Relaxed surfaces of LuIn3Al8Sb12 (P1)

Miller indices refer to the conventional cell with roughly a = 9.9 Å, b = 7.6 Å, c = 9.9 Å, alpha = 97.6°, beta = 95.8°, gamma = 82.4°. A slab's termination, or an adsorbate's site, needn't be the most stable one. Unless it was free, the lattice is the bulk crystal's, which may come from another functional.

A (101) slab (16 Al, 6 In, 2 Lu and 24 Sb atoms), relaxed in r2SCAN with the first 16 atoms held:
48
Lattice="7.7426 0 0 2.6439 14.5609 0 0 0 26.4977" pbc="T T F"
Sb 5.139 4.406 12.019
Sb 2.605 11.757 12.024
In 7.737 0.009 12.106
Al 2.592 3.624 12.133
Lu 5.19 7.313 12.107
Al 7.811 10.939 12.135
Sb 2.66 0.945 12.156
Sb 7.958 8.262 12.152
Sb 1.398 4.61 14.341
Al 6.498 14.559 14.348
In 6.472 3.631 14.41
Al 9.065 7.294 14.393
In 3.913 10.933 14.409
Sb 6.598 11.868 14.356
Sb 6.395 0.813 14.472
Sb 3.841 8.11 14.566
Sb 5.424 4.485 7.431
Sb 2.859 11.806 7.43
Sb 2.699 0.677 7.513
Sb 7.89 7.958 7.485
In 2.971 3.376 8.233
Al 5.539 7.008 8.202
In 8.16 10.659 8.226
Al 2.995 14.298 8.266
Sb 3.787 8.267 9.697
Sb 6.35 0.964 9.809
Al 6.434 3.655 9.782
Al 9.007 7.307 9.841
Al 3.877 10.969 9.768
Al 3.802 0.027 9.874
Sb 1.21 4.605 10.04
Sb 6.405 11.887 10.043
Sb 2.471 0.963 16.424
Sb 7.655 8.266 16.473
Al 2.533 3.659 16.599
Al 7.728 10.975 16.647
Al 7.685 0.036 16.693
Sb 5.084 4.615 16.708
Sb 2.534 11.895 16.713
Al 5.139 7.33 16.788
Al 6.85 3.371 18.243
In 1.698 7.048 18.266
Al 4.269 10.636 18.272
Lu 6.601 14.522 18.724
Sb 6.727 0.876 19.042
Sb 1.448 4.332 18.966
Sb 6.592 11.624 18.974
Sb 4.124 8.154 19.141

A (101) slab (16 Al, 6 In, 2 Lu and 24 Sb atoms), relaxed in r2SCAN with the first 16 atoms held:
48
Lattice="7.7426 0 0 2.6439 14.5609 0 0 0 26.8257" pbc="T T F"
Al 7.743 0.013 12.311
In 2.591 3.651 12.327
Sb 5.276 4.587 12.274
Al 5.176 7.277 12.266
In 7.794 10.91 12.328
Sb 2.719 11.889 12.259
Sb 7.716 8.092 12.39
Sb 2.519 0.829 12.484
Sb 3.812 8.252 14.341
Sb 6.38 0.927 14.426
Al 6.467 3.613 14.484
Al 3.906 10.936 14.466
Sb 1.246 4.586 14.645
Al 9.062 7.285 14.553
Sb 6.443 11.86 14.645
Al 6.503 14.557 14.614
Sb 2.535 0.94 7.357
Sb 7.855 8.102 7.472
Sb 5.276 4.457 7.689
Sb 2.731 11.747 7.706
Al 2.912 3.377 8.324
Al 5.576 7.03 8.364
Al 8.147 10.59 8.358
Al 3.028 14.334 8.373
Lu 3.78 0.104 9.9
Al 6.428 3.687 9.996
Sb 1.227 4.513 9.989
In 9.019 7.327 9.964
Al 3.879 10.938 9.997
Sb 6.431 11.747 9.974
Sb 6.561 0.999 10.11
Sb 3.959 8.248 10.068
Sb 5.112 4.45 16.621
Sb 2.547 11.795 16.609
In 7.682 0.044 16.821
Sb 2.633 0.973 16.8
Al 2.564 3.665 16.832
Sb 7.873 8.275 16.757
Al 7.757 10.97 16.838
Lu 5.083 7.354 16.89
In 6.864 3.336 18.514
Al 1.741 7.064 18.466
In 4.276 10.679 18.512
Al 6.927 14.308 18.467
Sb 1.588 4.514 19.191
Sb 6.771 11.774 19.215
Sb 6.573 0.689 19.383
Sb 3.91 8.085 19.514

A (-411) slab (40 Al, 15 In, 5 Lu and 60 Sb atoms), relaxed in r2SCAN with the first 24 atoms held:
120
Lattice="13.4285 0 0 -4.4769 25.3009 0 0 0 24.4287" pbc="T T F"
Sb 4.726 1.338 12.081
Al 2.458 9.224 12.144
Sb 1.845 11.803 12.136
Sb 9.202 13.985 12.088
Al 12.851 0.87 12.195
Al 6.874 2.978 12.231
Sb 12.047 3.415 12.166
In 0.9 5.082 12.19
Sb 6.044 5.539 12.191
In 8.39 7.146 12.156
Sb 0.158 7.823 12.202
Al 9.844 11.37 12.176
Al 3.901 13.48 12.165
Al -2.103 15.658 12.202
Sb 3.002 16.005 12.169
Lu 5.362 17.735 12.171
Sb -2.923 18.21 12.178
In -0.557 19.786 12.176
Sb 4.58 20.555 12.202
Al 6.892 21.912 12.17
Al 0.926 24.033 12.197
Sb 6.28 24.514 12.198
Sb 7.633 9.883 12.292
Sb -1.274 22.533 12.348
Sb -1.226 22.354 7.315
Sb 7.586 9.814 7.449
Sb 1.642 11.912 7.411
Sb 4.347 1.262 7.498
Sb 11.777 3.465 7.534
Sb 6.022 5.839 7.549
Sb -0.05 7.896 7.547
Sb 8.875 13.927 7.463
Sb 2.853 16.073 7.518
Sb -2.945 18.47 7.539
Sb 4.385 20.54 7.514
Sb 6.091 24.596 7.462
Lu 6.677 3.01 7.816
In -2.562 15.77 8.227
In 4.939 17.851 8.201
Al 0.476 24.116 8.237
Al 12.396 1.018 8.335
In 0.456 5.211 8.254
Al 8.032 7.359 8.297
Al 1.977 9.432 8.289
Al 9.445 11.484 8.291
Al 3.469 13.62 8.303
Al -0.871 19.94 8.288
Al 6.384 22.084 8.293
Al 7.73 14.462 9.835
Lu -2.729 22.938 9.79
Al 3.245 1.866 9.86
Al 10.65 3.952 9.928
Sb 2.578 4.467 9.937
Al 4.727 6.072 9.861
Sb 10.009 6.595 9.892
Al -1.259 8.238 9.924
In 6.144 10.304 9.868
In 0.235 12.404 9.854
Al 1.685 16.588 9.888
Sb 7.075 17.065 9.866
Al 9.165 18.738 9.867
Sb 1.079 19.223 9.908
Al 3.192 20.916 9.902
In 4.698 25.072 9.914
Sb 0.934 0.465 10.006
Sb 3.862 8.616 9.952
Sb 11.32 10.786 10.007
Sb 5.431 13.057 9.988
Sb 8.267 21.278 9.954
Sb 2.348 23.46 9.986
Sb 8.408 2.505 10.085
Sb -0.548 15.131 10.064
Sb 4.102 8.679 14.27
Sb 8.488 21.374 14.296
Sb 0.871 0.26 14.379
Sb 8.374 2.537 14.406
Al 10.644 4.013 14.409
Al -1.343 8.197 14.433
Sb 11.263 10.776 14.389
Sb 5.346 13.017 14.351
Sb -0.621 15.248 14.408
Sb 1.093 19.244 14.413
Sb 2.38 23.481 14.402
In 3.247 1.824 14.493
Sb 2.41 4.547 14.504
Al 4.621 5.992 14.498
Sb 9.959 6.589 14.521
Al 6.156 10.505 14.521
In 7.746 14.541 14.503
Al 1.69 16.633 14.455
Al 9.181 18.781 14.498
Al 3.185 20.915 14.485
Al -2.786 22.995 14.527
In 4.716 25.114 14.533
Lu 0.263 12.44 14.586
Sb 6.959 17.276 14.582
Lu 7.293 7.618 15.201
Al 0.382 5.232 16.035
Al 12.414 1.024 16.068
Al 6.401 3.132 16.079
In 2.087 9.385 16.122
Al 9.342 11.553 16.055
Al 3.498 13.674 16.117
Al -2.549 15.826 16.105
Al 4.896 17.894 16.086
In -0.991 20.014 16.13
Al 0.477 24.224 16.085
In 6.496 22.102 16.151
Sb 11.907 3.535 16.741
Sb 5.884 5.589 16.801
Sb -0.094 7.725 16.782
Sb 2.977 16.186 16.778
Sb 4.366 20.384 16.84
Sb 7.347 10.063 16.857
Sb -3.092 18.301 16.875
Sb -1.529 22.676 16.884
Sb 4.611 1.387 16.963
Sb 9.102 14.045 16.953
Sb 6.055 24.737 17.038
Sb 1.743 12.002 17.109

A (100) slab (16 Al, 6 In, 2 Lu and 24 Sb atoms), relaxed in r2SCAN with the first 26 atoms held:
48
Lattice="7.7426 0 0 1.3217 9.9078 0 0 0 34.6902" pbc="T T F"
Sb 3.812 8.472 12.221
In 6.472 1.883 12.545
Sb 1.398 2.649 13.159
Lu 5.19 6.15 13.351
Sb 7.958 6.817 14.028
Al 2.584 0.451 14.133
Sb 5.122 1.009 14.891
Al 1.323 4.586 15.017
Sb 3.841 5.068 15.699
Al 7.811 8.795 15.831
Sb 2.605 9.472 16.304
Al 5.181 3.011 16.698
Sb 7.702 3.822 17.192
In 3.913 7.248 17.498
Sb 6.598 7.971 18.094
In 1.316 1.575 18.273
Sb 3.982 2.229 18.945
Al 7.789 5.757 19.057
Sb 2.568 6.362 19.835
Al 5.177 0.046 19.913
Sb 7.717 0.56 20.557
Al 3.914 4.212 20.746
Sb 6.462 4.864 21.192
Al 2.642 8.408 21.598
Sb 5.134 9.261 22.099
In 7.794 2.673 22.423
Sb 5.503 7.343 7.935
In 2.752 7.255 8.379
Sb 2.864 1.615 8.735
In 0.622 0.014 8.864
Al 6.38 5.534 9.587
Al 5.116 9.233 9.909
Sb 1.263 5.499 10.003
Sb 7.627 9.668 10.733
Al 2.534 3.26 10.808
Sb 5.082 4.039 11.283
Al 1.3 7.609 11.762
Sb 2.708 3.527 22.95
Lu 6.503 6.916 23.38
Al 3.672 1.291 23.96
Sb 1.638 7.523 23.984
Sb 6.247 1.703 24.65
Al 2.93 5.257 24.988
Al 0.478 0.019 25.103
Al 6.928 3.965 25.82
Sb 5.33 6.015 25.909
Sb 2.473 1.107 26.387
Sb 1.591 3.831 26.893

A (001) slab (16 Al, 6 In, 2 Lu and 24 Sb atoms), relaxed in r2SCAN with the first 26 atoms held:
48
Lattice="7.7426 0 0 1.3223 9.9096 0 0 0 34.698" pbc="T T F"
Lu 3.869 3.806 12.248
Sb 7.667 0.378 12.554
Al 6.468 9.463 13.095
Sb 2.519 6.061 13.514
Al 7.743 5.343 13.94
Sb 3.818 1.611 14.156
Al 1.27 1.113 14.77
Sb 6.38 7.45 14.875
Al 3.859 6.893 15.645
Sb 7.818 3.336 15.724
In 5.15 2.663 16.438
Sb 2.661 9.071 16.603
In 7.737 8.348 17.202
Sb 3.8 4.932 17.496
Al 1.263 4.132 17.992
Sb 5.073 0.634 18.395
Al 3.855 9.861 18.856
Sb 7.704 6.226 19.049
Sb 1.168 2.075 19.721
Al 5.168 5.7 19.686
Al 6.419 1.508 20.532
Sb 3.955 7.89 20.688
In 1.27 7.238 21.361
Sb 5.315 3.745 21.514
Lu 2.547 3.017 22.125
Sb 7.667 9.498 22.43
Sb 5.305 4.936 7.899
Sb 6.145 2.193 8.361
Al 2.884 5.103 8.919
Sb 1.372 7.264 8.869
Al 4.133 1.089 9.6
Al 6.716 6.403 9.737
Sb 2.182 2.783 9.952
Al 7.42 2.36 10.742
Sb 5.336 8.602 10.771
In 2.551 8.001 11.358
Sb 6.611 4.668 11.746
Al 5.141 8.641 22.925
Sb 1.145 5.253 23.436
Sb 2.385 0.771 23.932
Al 6.377 4.387 23.872
Sb 5.06 6.579 24.716
Al 7.623 0.35 24.77
Al 2.439 6.721 25.145
In 4.448 1.075 25.805
Sb 6.703 2.671 25.888
In 6.565 8.321 26.347
Sb 1.561 8.472 26.841
